Relaxed structures from a DFT study of the reaction GeH4(g) + H* → GeH3* + H2(g) (exchange with a surface group; the molecule's Ge atom gives one of its own H atoms to the leaving group, and takes the surface's) at a surface Si atom on H-covered Si0.75Ge0.25(001)-2×1, strained to the lattice of Si (−1.0%)

They can include metastable forms and reference structures, such as a clean host or a free molecule. Learned potentials proposed many of the starting structures, and made any amorphous part.

A slab (Ge28H52Si85), relaxed in r2SCAN+rVV10 with the first 64 atoms held:
165
Lattice="15.3748 0 0 0 15.3748 0 0 0 27.5" pbc="T T F"
H 1.922 0.796 6.033
H 5.766 0.796 6.033
H 9.609 0.796 6.033
H 13.453 0.758 6
H 1.922 3.047 6.033
H 5.766 3.047 6.033
H 9.609 3.047 6.033
H 13.453 3.085 6
H 1.922 4.64 6.033
H 5.766 4.64 6.033
H 9.609 4.602 6
H 13.453 4.602 6
H 1.922 6.891 6.033
H 5.766 6.891 6.033
H 9.609 6.929 6
H 13.453 6.929 6
H 1.922 8.446 6
H 5.766 8.483 6.033
H 9.609 8.483 6.033
H 13.453 8.483 6.033
H 5.766 10.735 6.033
H 9.609 10.735 6.033
H 13.453 10.735 6.033
H 1.922 10.773 6
H 1.922 12.327 6.033
H 5.766 12.327 6.033
H 9.609 12.327 6.033
H 13.453 12.327 6.033
H 1.922 14.579 6.033
H 5.766 14.579 6.033
H 9.609 14.579 6.033
H 13.453 14.579 6.033
Si 1.922 1.922 7.009
Si 5.766 1.922 7.009
Si 9.609 1.922 7.009
Ge 13.453 1.922 7.009
Si 1.922 5.766 7.009
Si 5.766 5.766 7.009
Ge 9.609 5.766 7.009
Ge 13.453 5.766 7.009
Ge 1.922 9.609 7.009
Si 5.766 9.609 7.009
Si 9.609 9.609 7.009
Si 13.453 9.609 7.009
Si 1.922 13.453 7.009
Si 5.766 13.453 7.009
Si 9.609 13.453 7.009
Si 13.453 13.453 7.009
Si 0 1.922 8.391
Ge 3.844 1.922 8.391
Si 7.687 1.922 8.391
Si 11.531 1.922 8.391
Ge 0 5.766 8.391
Si 3.844 5.766 8.391
Si 7.687 5.766 8.391
Si 11.531 5.766 8.391
Si 0 9.609 8.391
Si 3.844 9.609 8.391
Si 7.687 9.609 8.391
Si 11.531 9.609 8.391
Ge 0 13.453 8.391
Ge 3.844 13.453 8.391
Si 7.687 13.453 8.391
Si 11.531 13.453 8.391
Si 7.633 3.847 9.742
Si 11.576 3.843 9.739
Si 7.681 11.53 9.741
Si 11.545 11.531 9.74
Si 7.658 0 9.759
Si 15.347 0.025 9.777
Si 15.347 3.818 9.775
Si 3.859 3.869 9.771
Si 0.006 7.713 9.764
Si 3.866 7.689 9.753
Ge 7.651 7.685 9.794
Ge 11.546 7.688 9.78
Si 3.856 11.508 9.763
Si 15.371 11.506 9.763
Ge 3.874 15.371 9.842
Ge 11.563 15.373 9.793
Si 9.612 11.529 11.047
Si 1.883 0.006 11.105
Si 1.915 3.846 11.064
Ge 9.604 3.847 11.062
Si 1.934 7.689 11.064
Si 9.607 7.692 11.124
Si 1.926 11.523 11.064
Si 9.577 15.371 11.082
Si 13.484 0.008 11.239
Si 13.447 3.807 11.193
Si 5.755 3.851 11.185
Si 5.724 7.686 11.215
Ge 13.496 7.713 11.244
Ge 5.774 11.55 11.214
Ge 13.456 11.535 11.213
Si 5.809 15.353 11.246
Si 1.907 1.937 12.398
Si 9.607 1.903 12.41
Si 1.909 5.765 12.39
Si 9.624 5.777 12.434
Si 1.921 9.607 12.393
Si 9.626 9.628 12.403
Si 1.921 13.444 12.394
Si 9.594 13.442 12.377
Ge 5.738 1.934 12.638
Si 13.421 1.919 12.624
Si 13.493 13.476 12.631
Ge 13.461 5.721 12.661
Ge 5.731 5.762 12.651
Ge 5.77 9.584 12.681
Si 13.461 9.632 12.682
Si 5.785 13.469 12.669
Ge 0.069 1.937 13.924
Si 11.419 1.919 13.888
Si 3.692 1.951 13.9
Si 0.13 5.762 13.914
Si 3.687 5.763 13.919
Si 11.421 5.762 13.927
Si 0.113 9.616 13.897
Si 3.704 9.583 13.915
Si 7.84 9.619 13.923
Si 11.436 9.614 13.902
Si 0.116 13.44 13.897
Si 7.814 13.435 13.902
Si 3.741 13.457 13.875
Ge 11.447 13.456 13.892
Ge 7.796 1.9 13.958
Ge 7.802 5.799 13.971
Si 10.825 0.018 15.141
Si 3.114 3.849 15.146
Si 10.887 3.833 15.148
Si 0.687 7.695 15.123
Si 3.086 7.681 15.137
Si 10.861 7.699 15.138
Si 0.689 11.529 15.133
Si 8.419 11.534 15.139
Si 10.823 11.513 15.142
Si 0.686 15.347 15.141
Ge 3.125 0.003 15.154
Si 0.718 3.872 15.171
Si 8.464 7.745 15.179
Ge 3.131 11.534 15.159
Si 8.426 15.319 15.161
Ge 8.455 3.84 15.255
H 11.387 0.014 16.524
H 3.68 3.827 16.526
H 11.488 3.808 16.513
H 5.786 5.896 16.531
H 0.134 7.696 16.51
H 3.605 7.698 16.535
H 11.426 7.717 16.52
H 0.133 11.527 16.518
H 7.873 11.541 16.528
H 11.371 11.527 16.53
H 0.139 15.332 16.529
H 0.17 3.884 16.559
H 7.955 7.777 16.582
H 3.696 11.55 16.586
H 7.89 15.294 16.554
H 3.697 15.372 16.579
H 7.92 3.825 16.693
Ge 5.696 6.159 18.03
H 5.784 7.655 18.287
H 4.369 5.629 18.551
H 6.846 5.451 18.73

A slab (Ge28H52Si85), relaxed in r2SCAN+rVV10 with the first 64 atoms held:
165
Lattice="15.3748 0 0 0 15.3748 0 0 0 27.5" pbc="T T F"
H 1.922 0.796 6.033
H 5.766 0.796 6.033
H 9.609 0.796 6.033
H 13.453 0.758 6
H 1.922 3.047 6.033
H 5.766 3.047 6.033
H 9.609 3.047 6.033
H 13.453 3.085 6
H 1.922 4.64 6.033
H 5.766 4.64 6.033
H 9.609 4.602 6
H 13.453 4.602 6
H 1.922 6.891 6.033
H 5.766 6.891 6.033
H 9.609 6.929 6
H 13.453 6.929 6
H 1.922 8.446 6
H 5.766 8.483 6.033
H 9.609 8.483 6.033
H 13.453 8.483 6.033
H 5.766 10.735 6.033
H 9.609 10.735 6.033
H 13.453 10.735 6.033
H 1.922 10.773 6
H 1.922 12.327 6.033
H 5.766 12.327 6.033
H 9.609 12.327 6.033
H 13.453 12.327 6.033
H 1.922 14.579 6.033
H 5.766 14.579 6.033
H 9.609 14.579 6.033
H 13.453 14.579 6.033
Si 1.922 1.922 7.009
Si 5.766 1.922 7.009
Si 9.609 1.922 7.009
Ge 13.453 1.922 7.009
Si 1.922 5.766 7.009
Si 5.766 5.766 7.009
Ge 9.609 5.766 7.009
Ge 13.453 5.766 7.009
Ge 1.922 9.609 7.009
Si 5.766 9.609 7.009
Si 9.609 9.609 7.009
Si 13.453 9.609 7.009
Si 1.922 13.453 7.009
Si 5.766 13.453 7.009
Si 9.609 13.453 7.009
Si 13.453 13.453 7.009
Si 0 1.922 8.391
Ge 3.844 1.922 8.391
Si 7.687 1.922 8.391
Si 11.531 1.922 8.391
Ge 0 5.766 8.391
Si 3.844 5.766 8.391
Si 7.687 5.766 8.391
Si 11.531 5.766 8.391
Si 0 9.609 8.391
Si 3.844 9.609 8.391
Si 7.687 9.609 8.391
Si 11.531 9.609 8.391
Ge 0 13.453 8.391
Ge 3.844 13.453 8.391
Si 7.687 13.453 8.391
Si 11.531 13.453 8.391
Si 7.633 3.846 9.739
Si 11.577 3.843 9.738
Si 7.682 11.529 9.742
Si 11.546 11.53 9.742
Si 7.657 0.001 9.759
Ge 11.563 -0.001 9.793
Si 15.347 0.026 9.778
Si 15.346 3.818 9.775
Si 3.858 3.868 9.77
Si 0.005 7.714 9.764
Si 3.865 7.69 9.752
Ge 7.652 7.686 9.794
Ge 11.546 7.689 9.78
Si 3.856 11.508 9.763
Si 15.371 11.505 9.765
Ge 3.873 15.371 9.842
Si 9.613 11.526 11.049
Si 1.883 0.006 11.106
Si 1.915 3.844 11.062
Ge 9.603 3.845 11.058
Si 1.933 7.691 11.062
Si 9.608 7.695 11.125
Si 1.927 11.522 11.066
Si 9.577 15.373 11.081
Si 13.485 0.009 11.239
Si 5.755 3.848 11.18
Si 13.447 3.808 11.195
Si 5.725 7.689 11.213
Ge 13.495 7.714 11.247
Ge 5.775 11.55 11.213
Ge 13.457 11.533 11.217
Si 5.809 15.353 11.246
Si 1.909 1.938 12.4
Si 9.606 1.904 12.411
Si 1.905 5.765 12.384
Si 9.623 5.776 12.425
Si 1.923 9.605 12.396
Si 9.628 9.628 12.412
Si 1.921 13.443 12.395
Si 9.593 13.444 12.372
Ge 5.738 1.933 12.637
Si 13.421 1.921 12.625
Ge 5.73 5.76 12.639
Si 13.494 13.476 12.63
Ge 13.462 5.722 12.664
Ge 5.772 9.585 12.683
Si 13.461 9.629 12.691
Si 5.785 13.469 12.668
Ge 0.071 1.938 13.926
Si 11.418 1.92 13.89
Si 3.694 1.952 13.903
Si 0.133 5.763 13.918
Si 3.686 5.762 13.904
Si 11.416 5.761 13.922
Si 0.117 9.612 13.902
Si 3.707 9.581 13.917
Si 7.84 9.619 13.932
Si 11.436 9.613 13.918
Si 0.117 13.439 13.898
Si 7.814 13.435 13.899
Si 3.742 13.457 13.875
Ge 11.446 13.458 13.884
Ge 7.795 1.901 13.959
Ge 7.8 5.798 13.957
Si 10.825 0.017 15.139
Si 10.882 3.835 15.148
Si 3.12 3.855 15.144
Si 0.701 7.693 15.131
Si 3.104 7.673 15.139
Si 10.849 7.689 15.141
Si 0.691 11.528 15.135
Si 8.42 11.539 15.142
Si 10.824 11.523 15.144
Si 0.687 15.347 15.141
Ge 3.127 0.002 15.154
Si 0.723 3.873 15.173
Si 8.448 7.736 15.184
Ge 3.133 11.534 15.159
Si 8.426 15.318 15.16
Ge 8.449 3.846 15.252
H 11.388 0.008 16.521
H 11.484 3.814 16.513
H 3.695 3.856 16.522
H 0.145 7.692 16.517
H 3.653 7.663 16.527
H 11.43 7.678 16.516
H 0.136 11.528 16.521
H 7.868 11.559 16.529
H 11.384 11.567 16.526
H 0.14 15.331 16.53
H 0.175 3.885 16.561
H 7.91 7.739 16.576
H 3.698 11.552 16.587
H 7.89 15.29 16.553
H 3.698 15.369 16.579
H 7.908 3.846 16.689
H 9.591 9.684 17.743
H 11.944 9.609 18.532
Ge 10.498 9.342 18.917
H 10.325 7.872 19.267
H 10.119 10.204 20.113

A slab (Ge28H50Si85), relaxed in r2SCAN+rVV10 with the first 64 atoms held:
163
Lattice="15.3748 0 0 0 15.3748 0 0 0 27.5" pbc="T T F"
H 1.922 0.796 6.033
H 5.766 0.796 6.033
H 9.609 0.796 6.033
H 13.453 0.758 6
H 1.922 3.047 6.033
H 5.766 3.047 6.033
H 9.609 3.047 6.033
H 13.453 3.085 6
H 1.922 4.64 6.033
H 5.766 4.64 6.033
H 9.609 4.602 6
H 13.453 4.602 6
H 1.922 6.891 6.033
H 5.766 6.891 6.033
H 9.609 6.929 6
H 13.453 6.929 6
H 1.922 8.446 6
H 5.766 8.483 6.033
H 9.609 8.483 6.033
H 13.453 8.483 6.033
H 5.766 10.735 6.033
H 9.609 10.735 6.033
H 13.453 10.735 6.033
H 1.922 10.773 6
H 1.922 12.327 6.033
H 5.766 12.327 6.033
H 9.609 12.327 6.033
H 13.453 12.327 6.033
H 1.922 14.579 6.033
H 5.766 14.579 6.033
H 9.609 14.579 6.033
H 13.453 14.579 6.033
Si 1.922 1.922 7.009
Si 5.766 1.922 7.009
Si 9.609 1.922 7.009
Ge 13.453 1.922 7.009
Si 1.922 5.766 7.009
Si 5.766 5.766 7.009
Ge 9.609 5.766 7.009
Ge 13.453 5.766 7.009
Ge 1.922 9.609 7.009
Si 5.766 9.609 7.009
Si 9.609 9.609 7.009
Si 13.453 9.609 7.009
Si 1.922 13.453 7.009
Si 5.766 13.453 7.009
Si 9.609 13.453 7.009
Si 13.453 13.453 7.009
Si 0 1.922 8.391
Ge 3.844 1.922 8.391
Si 7.687 1.922 8.391
Si 11.531 1.922 8.391
Ge 0 5.766 8.391
Si 3.844 5.766 8.391
Si 7.687 5.766 8.391
Si 11.531 5.766 8.391
Si 0 9.609 8.391
Si 3.844 9.609 8.391
Si 7.687 9.609 8.391
Si 11.531 9.609 8.391
Ge 0 13.453 8.391
Ge 3.844 13.453 8.391
Si 7.687 13.453 8.391
Si 11.531 13.453 8.391
Si 7.633 3.847 9.741
Si 11.577 3.843 9.738
Si 7.682 11.53 9.741
Si 11.547 11.532 9.74
Si 7.658 0 9.76
Ge 11.563 -0.001 9.793
Si 15.347 0.025 9.779
Si 15.345 3.818 9.776
Si 3.859 3.869 9.77
Si 0.005 7.713 9.764
Si 3.864 7.689 9.752
Ge 7.651 7.685 9.794
Ge 11.546 7.689 9.78
Si 3.856 11.508 9.763
Si 15.371 11.505 9.765
Ge 3.873 15.371 9.842
Si 9.615 11.53 11.045
Si 1.883 0.006 11.107
Si 1.915 3.844 11.063
Ge 9.605 3.846 11.06
Si 1.932 7.691 11.062
Si 9.607 7.693 11.123
Si 1.927 11.521 11.067
Si 9.578 15.372 11.083
Si 13.484 0.009 11.241
Si 5.755 3.849 11.182
Si 13.446 3.808 11.196
Si 5.723 7.688 11.211
Ge 13.495 7.714 11.246
Ge 5.774 11.549 11.213
Ge 13.457 11.535 11.216
Si 5.808 15.353 11.245
Si 1.909 1.938 12.4
Si 9.606 1.904 12.412
Si 1.904 5.765 12.385
Si 9.625 5.777 12.429
Si 1.923 9.605 12.397
Si 9.628 9.63 12.4
Si 1.921 13.443 12.395
Si 9.595 13.442 12.376
Ge 5.738 1.933 12.637
Si 13.42 1.921 12.627
Ge 5.728 5.762 12.641
Si 13.493 13.476 12.633
Ge 13.459 5.722 12.665
Ge 5.769 9.583 12.681
Si 13.46 9.631 12.687
Si 5.784 13.469 12.667
Ge 0.07 1.938 13.926
Si 11.417 1.921 13.892
Si 3.694 1.952 13.904
Si 0.131 5.762 13.916
Si 3.684 5.763 13.906
Si 11.416 5.763 13.931
Si 0.115 9.614 13.9
Si 3.707 9.579 13.921
Si 7.841 9.617 13.916
Si 11.432 9.614 13.906
Si 0.117 13.439 13.899
Si 7.813 13.435 13.9
Si 3.742 13.456 13.875
Ge 11.447 13.455 13.895
Ge 7.794 1.901 13.958
Ge 7.8 5.801 13.958
Si 10.823 0.018 15.143
Si 3.119 3.855 15.145
Si 0.694 7.692 15.127
Si 3.095 7.673 15.14
Si 10.846 7.699 15.14
Si 0.691 11.528 15.135
Si 8.415 11.533 15.135
Si 10.818 11.513 15.145
Si 0.687 15.346 15.142
Ge 3.127 0.002 15.155
Si 10.879 3.834 15.152
Si 0.722 3.873 15.173
Si 8.446 7.745 15.186
Ge 3.134 11.533 15.16
Si 8.424 15.319 15.16
Ge 8.445 3.845 15.254
H 11.384 0.014 16.526
H 11.479 3.811 16.518
H 3.694 3.855 16.523
H 0.139 7.691 16.513
H 3.629 7.661 16.533
H 11.409 7.717 16.523
H 0.136 11.527 16.521
H 7.863 11.544 16.523
H 11.366 11.525 16.533
H 0.141 15.331 16.53
H 0.174 3.886 16.561
H 3.698 11.552 16.588
H 7.886 15.293 16.553
H 3.699 15.37 16.58
H 7.902 3.834 16.69
H 6.059 7.909 17.347
Ge 7.581 7.789 17.392
H 7.944 6.508 18.139
H 8.136 8.978 18.172

A slab (Ge27H48Si85), relaxed in r2SCAN+rVV10 with the first 64 atoms held:
160
Lattice="15.3748 0 0 0 15.3748 0 0 0 30" pbc="T T F"
H 1.922 0.796 6.033
H 5.766 0.796 6.033
H 9.609 0.796 6.033
H 13.453 0.758 6
H 1.922 3.047 6.033
H 5.766 3.047 6.033
H 9.609 3.047 6.033
H 13.453 3.085 6
H 1.922 4.64 6.033
H 5.766 4.64 6.033
H 9.609 4.602 6
H 13.453 4.602 6
H 1.922 6.891 6.033
H 5.766 6.891 6.033
H 9.609 6.929 6
H 13.453 6.929 6
H 1.922 8.446 6
H 5.766 8.483 6.033
H 9.609 8.483 6.033
H 13.453 8.483 6.033
H 5.766 10.735 6.033
H 9.609 10.735 6.033
H 13.453 10.735 6.033
H 1.922 10.773 6
H 1.922 12.327 6.033
H 5.766 12.327 6.033
H 9.609 12.327 6.033
H 13.453 12.327 6.033
H 1.922 14.579 6.033
H 5.766 14.579 6.033
H 9.609 14.579 6.033
H 13.453 14.579 6.033
Si 1.922 1.922 7.009
Si 5.766 1.922 7.009
Si 9.609 1.922 7.009
Ge 13.453 1.922 7.009
Si 1.922 5.766 7.009
Si 5.766 5.766 7.009
Ge 9.609 5.766 7.009
Ge 13.453 5.766 7.009
Ge 1.922 9.609 7.009
Si 5.766 9.609 7.009
Si 9.609 9.609 7.009
Si 13.453 9.609 7.009
Si 1.922 13.453 7.009
Si 5.766 13.453 7.009
Si 9.609 13.453 7.009
Si 13.453 13.453 7.009
Si 0 1.922 8.391
Ge 3.844 1.922 8.391
Si 7.687 1.922 8.391
Si 11.531 1.922 8.391
Ge 0 5.766 8.391
Si 3.844 5.766 8.391
Si 7.687 5.766 8.391
Si 11.531 5.766 8.391
Si 0 9.609 8.391
Si 3.844 9.609 8.391
Si 7.687 9.609 8.391
Si 11.531 9.609 8.391
Ge 0 13.453 8.391
Ge 3.844 13.453 8.391
Si 7.687 13.453 8.391
Si 11.531 13.453 8.391
Si 7.634 3.847 9.74
Si 11.577 3.843 9.739
Si 7.681 11.53 9.741
Si 11.546 11.531 9.741
Si 7.658 0 9.76
Ge 11.563 -0.001 9.793
Si 15.347 0.025 9.778
Si 15.345 3.818 9.776
Si 3.858 3.868 9.77
Si 0.005 7.713 9.764
Si 3.865 7.69 9.752
Ge 7.652 7.686 9.793
Ge 11.546 7.689 9.78
Si 3.856 11.508 9.763
Si 15.37 11.505 9.764
Ge 3.873 15.371 9.842
Si 9.613 11.529 11.047
Si 1.883 0.006 11.106
Si 1.914 3.844 11.062
Ge 9.604 3.846 11.061
Si 1.933 7.691 11.062
Si 9.607 7.693 11.123
Si 1.927 11.522 11.066
Si 9.577 15.372 11.083
Si 13.484 0.009 11.241
Si 5.755 3.848 11.181
Si 13.446 3.809 11.197
Si 5.724 7.688 11.211
Ge 13.495 7.713 11.246
Ge 13.456 11.533 11.217
Ge 5.774 11.551 11.212
Si 5.809 15.354 11.246
Si 1.909 1.938 12.4
Si 9.606 1.904 12.412
Si 1.905 5.765 12.384
Si 9.625 5.778 12.431
Si 1.922 9.605 12.395
Si 9.626 9.628 12.404
Si 1.921 13.444 12.395
Si 9.594 13.442 12.376
Ge 5.738 1.934 12.638
Si 13.421 1.921 12.626
Ge 5.73 5.761 12.64
Si 13.493 13.476 12.633
Ge 13.46 5.723 12.666
Ge 5.769 9.585 12.679
Si 13.461 9.629 12.688
Si 5.785 13.469 12.668
Ge 0.071 1.938 13.926
Si 11.418 1.92 13.891
Si 3.694 1.952 13.903
Si 0.133 5.764 13.917
Si 3.686 5.763 13.904
Si 11.417 5.765 13.931
Si 0.117 9.612 13.902
Si 3.706 9.581 13.916
Si 7.837 9.619 13.921
Si 11.433 9.611 13.907
Si 0.117 13.44 13.899
Si 7.813 13.435 13.901
Si 3.742 13.457 13.875
Ge 11.447 13.456 13.893
Ge 7.794 1.901 13.959
Ge 7.8 5.799 13.96
Si 10.824 0.018 15.142
Si 3.12 3.856 15.144
Si 0.702 7.693 15.13
Si 3.105 7.674 15.138
Si 10.848 7.698 15.145
Si 0.691 11.528 15.134
Si 8.418 11.534 15.137
Si 10.821 11.514 15.143
Si 0.687 15.347 15.142
Ge 3.127 0.002 15.155
Si 10.881 3.835 15.15
Si 0.723 3.873 15.172
Si 8.447 7.742 15.18
Ge 3.134 11.533 15.158
Si 8.425 15.319 15.161
Ge 8.448 3.845 15.253
H 11.385 0.013 16.525
H 11.481 3.811 16.517
H 3.695 3.856 16.522
H 0.147 7.692 16.516
H 3.653 7.664 16.526
H 11.413 7.715 16.526
H 0.137 11.527 16.52
H 7.87 11.542 16.526
H 11.368 11.528 16.532
H 0.141 15.332 16.53
H 0.176 3.887 16.56
H 7.914 7.76 16.574
H 3.699 11.551 16.585
H 7.889 15.292 16.554
H 3.698 15.37 16.58
H 7.906 3.844 16.69

A slab (Ge28H52Si85), relaxed in r2SCAN+rVV10 with the first 64 atoms held:
165
Lattice="15.3748 0 0 0 15.3748 0 0 0 30" pbc="T T F"
H 1.922 0.796 6.033
H 5.766 0.796 6.033
H 9.609 0.796 6.033
H 13.453 0.758 6
H 1.922 3.047 6.033
H 5.766 3.047 6.033
H 9.609 3.047 6.033
H 13.453 3.085 6
H 1.922 4.64 6.033
H 5.766 4.64 6.033
H 9.609 4.602 6
H 13.453 4.602 6
H 1.922 6.891 6.033
H 5.766 6.891 6.033
H 9.609 6.929 6
H 13.453 6.929 6
H 1.922 8.446 6
H 5.766 8.483 6.033
H 9.609 8.483 6.033
H 13.453 8.483 6.033
H 5.766 10.735 6.033
H 9.609 10.735 6.033
H 13.453 10.735 6.033
H 1.922 10.773 6
H 1.922 12.327 6.033
H 5.766 12.327 6.033
H 9.609 12.327 6.033
H 13.453 12.327 6.033
H 1.922 14.579 6.033
H 5.766 14.579 6.033
H 9.609 14.579 6.033
H 13.453 14.579 6.033
Si 1.922 1.922 7.009
Si 5.766 1.922 7.009
Si 9.609 1.922 7.009
Ge 13.453 1.922 7.009
Si 1.922 5.766 7.009
Si 5.766 5.766 7.009
Ge 9.609 5.766 7.009
Ge 13.453 5.766 7.009
Ge 1.922 9.609 7.009
Si 5.766 9.609 7.009
Si 9.609 9.609 7.009
Si 13.453 9.609 7.009
Si 1.922 13.453 7.009
Si 5.766 13.453 7.009
Si 9.609 13.453 7.009
Si 13.453 13.453 7.009
Si 0 1.922 8.391
Ge 3.844 1.922 8.391
Si 7.687 1.922 8.391
Si 11.531 1.922 8.391
Ge 0 5.766 8.391
Si 3.844 5.766 8.391
Si 7.687 5.766 8.391
Si 11.531 5.766 8.391
Si 0 9.609 8.391
Si 3.844 9.609 8.391
Si 7.687 9.609 8.391
Si 11.531 9.609 8.391
Ge 0 13.453 8.391
Ge 3.844 13.453 8.391
Si 7.687 13.453 8.391
Si 11.531 13.453 8.391
Si 7.633 3.847 9.742
Si 11.576 3.843 9.738
Si 7.681 11.53 9.741
Si 11.545 11.531 9.74
Si 7.658 0 9.759
Si 15.347 0.025 9.777
Si 15.347 3.818 9.776
Si 3.859 3.869 9.771
Si 0.006 7.713 9.764
Si 3.866 7.689 9.753
Ge 7.651 7.685 9.794
Ge 11.546 7.688 9.78
Si 3.856 11.508 9.763
Si 15.371 11.506 9.763
Ge 3.874 15.371 9.842
Ge 11.563 15.373 9.793
Si 9.612 11.529 11.047
Si 1.883 0.006 11.105
Si 1.916 3.846 11.064
Ge 9.604 3.847 11.062
Si 1.934 7.689 11.064
Si 9.607 7.692 11.124
Si 1.926 11.523 11.064
Si 9.577 15.371 11.082
Si 13.484 0.008 11.239
Si 13.447 3.807 11.193
Si 5.755 3.851 11.185
Si 5.724 7.686 11.215
Ge 13.496 7.713 11.244
Ge 5.774 11.55 11.214
Ge 13.456 11.535 11.213
Si 5.809 15.353 11.246
Si 1.907 1.937 12.398
Si 9.607 1.903 12.41
Si 1.909 5.765 12.39
Si 9.624 5.777 12.433
Si 1.921 9.607 12.393
Si 9.626 9.628 12.403
Si 1.921 13.444 12.394
Si 9.594 13.442 12.377
Ge 5.738 1.934 12.638
Si 13.421 1.919 12.624
Si 13.493 13.476 12.631
Ge 13.461 5.721 12.661
Ge 5.731 5.762 12.651
Ge 5.77 9.584 12.681
Si 13.461 9.632 12.682
Si 5.785 13.469 12.669
Ge 0.069 1.937 13.924
Si 11.419 1.919 13.888
Si 3.692 1.951 13.9
Si 0.13 5.762 13.914
Si 3.687 5.763 13.92
Si 11.421 5.762 13.927
Si 0.113 9.616 13.897
Si 3.704 9.583 13.915
Si 7.84 9.619 13.923
Si 11.436 9.614 13.902
Si 0.116 13.44 13.897
Si 7.814 13.435 13.902
Si 3.741 13.457 13.875
Ge 11.447 13.455 13.892
Ge 7.796 1.9 13.958
Ge 7.802 5.799 13.971
Si 10.825 0.018 15.141
Si 3.114 3.849 15.147
Si 10.887 3.833 15.148
Si 0.687 7.695 15.123
Si 3.086 7.681 15.136
Si 10.861 7.699 15.138
Si 0.689 11.529 15.133
Si 8.419 11.534 15.139
Si 10.823 11.513 15.142
Si 0.686 15.347 15.141
Ge 3.125 0.003 15.154
Si 0.718 3.872 15.171
Si 8.464 7.745 15.179
Ge 3.131 11.534 15.159
Si 8.426 15.319 15.161
Ge 8.455 3.84 15.255
H 11.387 0.014 16.524
H 3.68 3.827 16.527
H 11.488 3.808 16.514
H 5.78 5.889 16.534
H 0.134 7.696 16.51
H 3.606 7.699 16.535
H 11.426 7.717 16.52
H 0.133 11.527 16.519
H 7.873 11.541 16.528
H 11.371 11.527 16.531
H 0.139 15.332 16.529
H 0.17 3.885 16.559
H 7.955 7.777 16.582
H 3.696 11.55 16.586
H 7.89 15.294 16.554
H 3.697 15.372 16.579
H 7.92 3.825 16.693
Ge 5.691 6.158 18.032
H 5.799 7.654 18.282
H 4.357 5.648 18.553
H 6.831 5.439 18.738
